Relaxed surfaces of Hf3TaN2 (Cmcm)

Miller indices refer to the conventional cell with roughly a = 7.6 Å, b = 7.4 Å, c = 6.4 Å. A slab's termination, or an adsorbate's site, needn't be the most stable one. Unless it was free, the lattice is the bulk crystal's, which may come from another functional.

A (101) slab (30 Hf, 20 N and 10 Ta atoms), relaxed in r2SCAN:
60
Lattice="7.3469 0 0 0 9.9024 0 0 0 27.2189" pbc="T T F"
N 7.271 0.045 7.914
N 7.281 5.903 8.547
N 3.71 0.994 8.558
Hf 7.158 3.76 8.588
Hf 3.611 8.673 8.602
Hf 1.512 1.142 8.65
Hf 2.137 5.917 8.79
Ta 5.833 0.929 8.938
Hf 3.819 3.24 8.919
Ta 5.193 6.009 8.925
Hf 0.053 8.113 8.87
N 7.345 2.039 9.939
N 3.662 7.011 9.966
Hf 3.599 0.866 10.969
Hf 7.325 5.835 10.966
Ta 1.484 3.142 11.112
N 3.621 3.124 11.12
N 0.076 8.077 11.116
Hf 5.23 8.141 11.103
Hf 5.817 3.078 11.218
Ta 2.19 8.034 11.172
Hf 0.101 0.397 11.432
Hf 3.685 5.337 11.387
N 0.013 4.148 12.39
N 3.709 9.105 12.39
Hf 3.68 2.963 13.401
Hf 0.017 7.912 13.378
Hf 2.184 0.249 13.609
Ta 5.187 0.249 13.609
N 7.337 0.249 13.609
Hf 1.536 5.2 13.609
N 3.732 5.2 13.609
Ta 5.856 5.2 13.609
Hf 0.017 2.488 13.841
Hf 3.68 7.437 13.818
N 3.709 1.295 14.829
N 0.013 6.252 14.829
Hf 0.101 0.101 15.787
Hf 3.685 5.063 15.832
Ta 2.19 2.366 16.047
Hf 5.817 7.322 16.001
N 0.076 2.322 16.103
Hf 5.23 2.258 16.116
Ta 1.484 7.258 16.107
N 3.621 7.276 16.099
Hf 7.325 4.565 16.252
Hf 3.599 9.533 16.25
N 3.662 3.389 17.253
N 7.345 8.361 17.28
Hf 0.053 2.287 18.349
Ta 5.193 4.39 18.294
Hf 3.819 7.16 18.3
Ta 5.833 9.471 18.281
Hf 2.137 4.483 18.428
Hf 3.611 1.726 18.617
Hf 7.158 6.639 18.631
Hf 1.512 9.258 18.569
N 7.281 4.497 18.672
N 3.71 9.406 18.661
N 7.271 0.452 19.305

A (101) slab (30 Hf, 20 N and 10 Ta atoms), relaxed in r2SCAN with the first 24 atoms held:
60
Lattice="7.3469 0 0 0 9.9024 0 0 0 26.2072" pbc="T T F"
N 3.673 3.369 11.376
N 0 8.32 11.376
Hf 0 2.18 12.388
Hf 3.673 7.131 12.388
Hf 2.155 4.409 12.598
Ta 5.161 4.409 12.598
N 7.305 4.409 12.598
Hf 1.519 9.36 12.598
N 3.715 9.36 12.598
Ta 5.859 9.36 12.598
Hf 3.673 1.686 12.808
Hf 0 6.637 12.808
N 0 0.497 13.82
N 3.673 5.449 13.82
Hf 0 4.26 14.831
Hf 3.673 9.211 14.831
Ta 1.488 1.537 15.041
N 3.632 1.537 15.041
Hf 5.828 1.537 15.041
N 0.041 6.488 15.041
Ta 2.186 6.488 15.041
Hf 5.192 6.488 15.041
Hf 3.673 3.766 15.252
Hf 0 8.717 15.252
N 7.278 0.198 7.539
N 3.743 5.149 7.539
Hf 3.753 2.941 7.562
Hf 7.268 7.892 7.562
Hf 2.127 0.266 7.751
Hf 1.546 5.217 7.751
Ta 5.21 0.254 7.931
Hf 7.297 2.442 7.929
Ta 5.81 5.205 7.931
Hf 3.723 7.393 7.929
N 3.657 1.283 8.949
N 0.016 6.234 8.949
Hf 0.012 0.091 9.953
Hf 3.662 5.042 9.953
N 0.05 2.344 10.134
Ta 2.181 2.323 10.114
Ta 1.493 7.274 10.114
N 3.624 7.295 10.134
Hf 5.21 2.328 10.154
Hf 5.81 7.279 10.154
Hf 0.035 4.552 10.365
Hf 3.639 9.503 10.365
N 0.029 2.608 16.28
N 3.645 7.559 16.28
Hf 3.695 1.454 17.339
Hf 7.326 6.406 17.339
Ta 5.871 3.643 17.352
Ta 5.149 8.594 17.352
Hf 1.52 3.653 17.487
Hf 2.153 8.604 17.487
Hf 7.308 0.895 17.588
N 3.736 3.687 17.645
Hf 3.712 5.846 17.588
N 7.285 8.638 17.645
N 7.23 4.614 18.375
N 3.79 9.565 18.375

A (011) slab (30 Hf, 20 N and 10 Ta atoms), relaxed in r2SCAN:
60
Lattice="7.5409 0 0 0 9.7555 0 0 0 27.0293" pbc="T T F"
N 0 7.96 7.942
N 3.77 9.084 8.435
N 0 4.159 8.489
Hf 3.77 6.895 8.562
Ta 0 2.085 8.68
Hf 1.562 9.119 8.679
Hf 5.979 9.119 8.679
Hf 2.192 4.192 8.766
Hf 5.349 4.192 8.766
Hf 3.77 1.525 8.909
Ta 0 6.289 8.932
N 0 0.364 9.881
N 3.77 5.26 9.909
Hf 0 4.102 10.903
Ta 3.77 9.001 10.861
Hf 1.569 1.45 11.091
N 3.77 1.461 11.059
Hf 5.972 1.45 11.091
N 0 6.344 11.075
Hf 2.196 6.321 11.095
Hf 5.345 6.321 11.095
Ta 3.77 3.639 11.31
Hf 0 8.551 11.371
N 3.77 7.417 12.285
N 0 2.475 12.353
Hf 3.77 1.364 13.299
Ta 0 6.251 13.272
Hf 1.577 3.567 13.515
N 3.77 3.567 13.515
Hf 5.964 3.567 13.515
N 0 8.445 13.515
Hf 2.218 8.445 13.515
Hf 5.323 8.445 13.515
Hf 3.77 5.771 13.73
Ta 0 0.884 13.757
N 0 4.66 14.677
N 3.77 9.473 14.744
Ta 3.77 3.496 15.719
Hf 0 8.339 15.658
Hf 2.196 0.814 15.934
Hf 5.345 0.814 15.934
Hf 1.569 5.684 15.938
Hf 5.972 5.684 15.938
N 0 0.791 15.954
N 3.77 5.674 15.971
Hf 0 3.033 16.126
Ta 3.77 7.889 16.168
N 3.77 1.875 17.121
N 0 6.771 17.149
Ta 0 0.846 18.098
Hf 3.77 5.61 18.12
Hf 2.192 2.943 18.263
Hf 5.349 2.943 18.263
Ta 0 5.049 18.349
Hf 1.562 7.771 18.35
Hf 5.979 7.771 18.35
Hf 3.77 0.24 18.467
N 0 2.976 18.54
N 3.77 7.806 18.594
N 0 8.931 19.087

A (010) slab (18 Hf, 12 N and 6 Ta atoms), relaxed in r2SCAN:
36
Lattice="6.4182 0 0 0 7.5409 0 0 0 25.3847" pbc="T T F"
Hf 4.814 0 7.577
Ta 1.605 0 7.749
N 1.605 3.77 8.946
N 4.814 3.77 8.902
N 3.217 0 9.02
N 6.41 0 9.02
Hf 0.005 2.257 9.016
Hf 3.204 2.257 9.016
Hf 0.005 5.284 9.016
Hf 3.204 5.284 9.016
Ta 4.814 0 10.482
Hf 1.605 0 10.56
Ta 1.605 3.77 11.207
Hf 4.814 3.77 11.186
N 4.814 0 12.631
Hf 0 1.561 12.692
Hf 3.209 1.561 12.692
N 0 3.77 12.692
N 3.209 3.77 12.692
Hf 0 5.98 12.692
Hf 3.209 5.98 12.692
N 1.605 0 12.754
Hf 1.605 3.77 14.199
Ta 4.814 3.77 14.178
Hf 4.814 0 14.825
Ta 1.605 0 14.903
N 0.008 0 16.364
N 3.201 0 16.364
Hf 3.214 2.257 16.368
Hf 6.413 2.257 16.368
N 4.814 3.77 16.439
Hf 3.214 5.284 16.368
Hf 6.413 5.284 16.368
N 1.605 3.77 16.483
Ta 4.814 0 17.635
Hf 1.605 0 17.808

A (100) slab (18 Hf, 12 N and 6 Ta atoms), relaxed in r2SCAN:
36
Lattice="6.4182 0 0 0 7.3469 0 0 0 25.663" pbc="T T F"
Hf 0 0 7.659
Hf 3.209 0 7.659
N 0 3.673 8.949
N 3.209 3.673 8.949
Hf 1.605 2.205 8.976
Hf 4.814 5.142 8.976
N 4.814 0.02 9.088
Ta 4.814 2.204 9.146
Ta 1.605 5.143 9.146
N 1.605 7.327 9.088
Hf 0 0 10.627
Hf 3.209 0 10.627
Hf 0 3.673 11.266
Hf 3.209 3.673 11.266
N 0 0 12.832
N 3.209 0 12.832
Ta 1.605 1.482 12.832
Hf 4.814 1.52 12.832
N 1.605 3.62 12.832
N 4.814 3.727 12.832
Hf 1.605 5.827 12.832
Ta 4.814 5.865 12.832
Hf 0 3.673 14.397
Hf 3.209 3.673 14.397
Hf 0 0 15.036
Hf 3.209 0 15.036
Ta 4.814 2.204 16.517
Ta 1.605 5.143 16.517
N 4.814 0.02 16.575
N 1.605 7.327 16.575
Hf 1.605 2.205 16.687
N 0 3.673 16.714
N 3.209 3.673 16.714
Hf 4.814 5.142 16.687
Hf 0 0 18.004
Hf 3.209 0 18.004

A (310) slab (30 Hf, 20 N and 10 Ta atoms), relaxed in r2SCAN with the first 22 atoms held:
60
Lattice="6.4182 0 0 0 11.6475 0 0 0 26.8646" pbc="T T F"
Hf 0 1.726 11.342
Hf 3.209 1.726 11.342
Hf 1.605 7.955 11.546
Ta 4.814 7.985 11.536
N 4.814 5.956 12.23
N 1.605 5.877 12.257
Hf 4.814 3.878 12.941
Ta 1.605 3.849 12.951
Hf 0 10.108 13.144
Hf 3.209 10.108 13.144
N 0 2.441 13.432
N 3.209 2.441 13.432
Hf 0 6.422 13.72
Hf 3.209 6.422 13.72
Hf 1.605 1.004 13.924
Ta 4.814 1.034 13.914
N 1.605 10.574 14.635
N 4.814 10.652 14.608
Ta 1.605 8.545 15.329
Hf 4.814 8.574 15.319
Hf 0 3.156 15.523
Hf 3.209 3.156 15.523
N 1.605 8.106 8.014
Hf 0.006 0.686 8.505
Hf 3.203 0.686 8.505
N 3.215 4.828 8.528
N 6.412 4.828 8.528
Ta 1.605 6.235 8.48
Hf 4.814 6.295 8.47
Hf 3.218 9.04 8.843
Hf 6.409 9.04 8.843
Hf 1.605 3.312 9.001
Ta 4.814 3.367 9.167
N 4.814 1.271 9.819
N 1.605 1.217 9.851
Ta 1.605 10.859 10.672
Hf 4.814 10.872 10.698
Hf 0.002 5.314 10.817
Hf 3.207 5.314 10.817
N 0.002 9.38 11.022
N 3.207 9.38 11.022
N 3.211 7.149 15.842
N 6.416 7.149 15.842
Hf 3.211 11.216 16.047
Hf 6.417 11.216 16.047
Hf 1.605 5.657 16.167
Ta 4.814 5.671 16.193
N 1.605 3.611 17.046
N 4.814 3.665 17.014
Ta 1.605 1.515 17.697
Hf 4.814 1.57 17.864
Hf 0.009 7.489 18.021
Hf 3.2 7.489 18.021
N 0.006 0.054 18.337
N 3.203 0.054 18.337
Hf 3.215 4.196 18.36
Hf 6.412 4.196 18.36
Hf 1.605 10.235 18.394
Ta 4.814 10.295 18.384
N 4.814 8.424 18.85

A (111) slab (18 Hf, 12 N and 6 Ta atoms), relaxed in r2SCAN with the first 12 atoms held:
36
Lattice="5.2641 0 0 0.1372 8.2997 0 0 0 26.5417" pbc="T T F"
Hf 1.445 2.604 11.569
N 2.592 4.517 11.767
Hf 3.682 6.467 11.919
Ta 1.038 8.01 12.568
N 5.127 1.627 12.762
Ta 4.089 3.543 12.955
Hf 1.445 5.086 13.604
N 2.534 7.036 13.756
Hf 3.544 0.649 13.954
Hf 0.923 2.178 14.62
N 5.127 4.108 14.796
Hf 4.067 6.039 14.972
Hf 1.657 5.955 7.726
N 2.872 7.722 7.849
Hf 3.643 1.391 7.909
N 5.223 4.976 8.602
Ta 0.899 3.12 8.72
Ta 4.31 6.848 8.994
Hf 1.373 0.121 9.476
N 2.527 2.053 9.605
Hf 3.57 4.048 9.713
Hf 1.037 5.5 10.622
N 5.265 7.474 10.781
Hf 4.065 1.112 10.886
Hf 1.428 7.538 15.661
N 2.44 1.157 15.783
Hf 3.538 3.137 15.932
Ta 0.81 4.62 16.783
N 5.096 6.592 16.901
Ta 3.922 0.26 17.021
Hf 1.394 1.774 17.579
N 2.404 3.682 17.889
Hf 3.391 5.593 17.875
N 5.127 0.859 18.749
Hf 0.812 7.206 18.657
Hf 3.996 2.604 18.841

A (112) slab (24 Hf, 16 N and 8 Ta atoms), relaxed in r2SCAN:
48
Lattice="5.2641 0 0 0.2744 12.3272 0 0 0 24.8497" pbc="T T F"
Hf 1.671 4.349 7.779
Hf 1.061 7.439 7.806
Hf 1.771 10.553 7.779
Ta 0.921 1.33 7.928
N 2.528 0.143 8.269
N 5.218 3.215 8.282
N 2.75 6.245 8.278
N 5.342 9.369 8.258
Hf 3.652 8.23 9.046
Hf 4.502 11.361 9.027
Hf 3.5 2.093 9.05
Ta 4.387 5.144 9.079
Ta 1.071 9.284 10.34
Hf 1.541 0.016 10.378
Hf 0.888 3.053 10.396
Hf 1.716 6.162 10.378
N 2.687 8.091 11.044
N 2.603 1.89 11.087
N 5.247 4.996 11.054
N 5.367 11.146 11.054
Ta 4.193 0.694 11.824
Hf 3.551 3.803 11.783
Hf 4.367 6.909 11.781
Hf 3.687 9.956 11.789
Ta 0.934 4.838 13.026
Hf 1.576 1.73 13.067
Hf 1.714 7.904 13.061
Hf 1.035 10.95 13.069
N 5.144 0.537 13.796
N 2.524 3.643 13.763
N 5.299 6.713 13.796
N 2.714 9.769 13.806
Hf 4.239 2.479 14.454
Hf 3.586 5.516 14.472
Ta 4.33 8.576 14.509
Hf 3.685 11.698 14.472
Ta 0.74 0.389 15.771
Hf 1.627 3.439 15.799
Hf 0.899 6.499 15.822
Hf 1.75 9.629 15.803
N 5.173 2.317 16.568
N 2.599 5.389 16.58
N 5.323 8.49 16.592
N 2.652 11.614 16.572
Ta 4.206 4.202 16.922
Hf 4.34 10.421 17.043
Hf 3.456 1.183 17.07
Hf 3.63 7.307 17.071

A (201) slab (48 Hf, 32 N and 16 Ta atoms), relaxed in r2SCAN:
96
Lattice="8.3008 0 0 -1.7983 13.1766 0 0 0 28.0039" pbc="T T F"
N 1.08 11.987 7.734
Hf 7.252 0.695 7.919
Hf 2.197 7.242 7.944
N 5.47 1.772 8.249
N 0.436 8.375 8.263
Ta 1.563 10.208 8.409
Ta 6.585 3.585 8.485
Hf 2.689 12.96 8.601
Hf -0.571 6.417 8.738
Hf 3.698 2.886 8.915
Hf 6.95 9.429 8.967
N 0.045 4.392 9.175
N 3.327 10.957 9.158
Hf -0.244 12.484 9.32
Hf 4.789 5.819 9.423
Hf 0.709 2.366 9.686
Hf 3.986 8.927 9.666
N 7.965 0.427 9.901
N 2.931 7.014 9.912
Ta 1.807 5.131 10.11
Ta 5.071 11.714 10.063
Hf 6.082 1.54 10.551
Hf 1.047 8.133 10.577
N 2.506 3.081 10.723
N 5.766 9.673 10.72
Hf 7.168 4.534 11.128
Hf 2.137 11.137 11.113
Ta 3.143 1.068 11.337
Ta 6.396 7.644 11.398
N 0.318 12.343 11.506
N 5.363 5.753 11.554
Hf 4.25 3.842 11.805
Hf -0.779 10.433 11.792
Hf 0.24 0.282 12.053
Hf 3.476 6.878 12.084
N 4.913 1.755 12.401
N -0.131 8.351 12.429
Hf 1.327 3.273 12.637
Hf 4.58 9.847 12.63
Hf 0.556 6.284 12.979
Hf 3.819 12.875 12.968
N -0.547 4.371 13.233
N 2.709 10.959 13.219
Ta 6.699 2.488 13.394
Ta 1.641 9.085 13.418
Hf 5.905 5.551 13.74
Hf 0.863 12.141 13.718
N 7.369 0.461 13.983
N 2.295 7.059 14.021
Hf 3.759 1.969 14.264
Hf 7.002 8.556 14.286
Ta 2.965 5.032 14.61
Ta 6.225 11.611 14.585
N 1.911 3.149 14.771
N 5.157 9.738 14.785
Hf 0.807 1.236 15.025
Hf 4.046 7.821 15.036
Hf 0.036 4.247 15.367
Hf 3.286 10.849 15.374
N 4.751 5.765 15.602
N -0.304 12.346 15.575
Hf 6.188 0.642 15.92
Hf 1.123 7.238 15.95
Hf 5.414 3.678 16.199
Hf 0.344 10.263 16.212
N 4.301 1.767 16.45
N -0.753 8.353 16.498
Ta 1.469 13.052 16.606
Ta 6.521 6.452 16.667
Hf 2.496 2.986 16.875
Hf 5.729 9.559 16.891
N 7.158 4.439 17.281
N 2.1 11.024 17.284
Hf -1.482 12.564 17.427
Hf 3.582 5.98 17.453
Ta 7.857 2.389 17.894
Ta 2.795 8.983 17.941
N 6.734 0.506 18.092
N 1.699 7.093 18.103
Hf 0.654 5.154 18.318
Hf 3.88 11.769 18.338
Hf 4.875 1.701 18.581
Hf -0.191 8.213 18.684
N 1.318 3.128 18.829
N 4.539 9.74 18.846
Hf 0.916 11.267 19.037
Hf 5.966 4.634 19.089
Hf 1.934 1.103 19.266
Hf 5.177 7.737 19.402
Ta 3.079 3.935 19.519
Ta 6.303 10.488 19.595
N -0.871 12.322 19.74
N 4.194 5.748 19.755
Hf 7.467 0.278 20.06
Hf 2.412 6.825 20.085
N 6.786 8.71 20.27
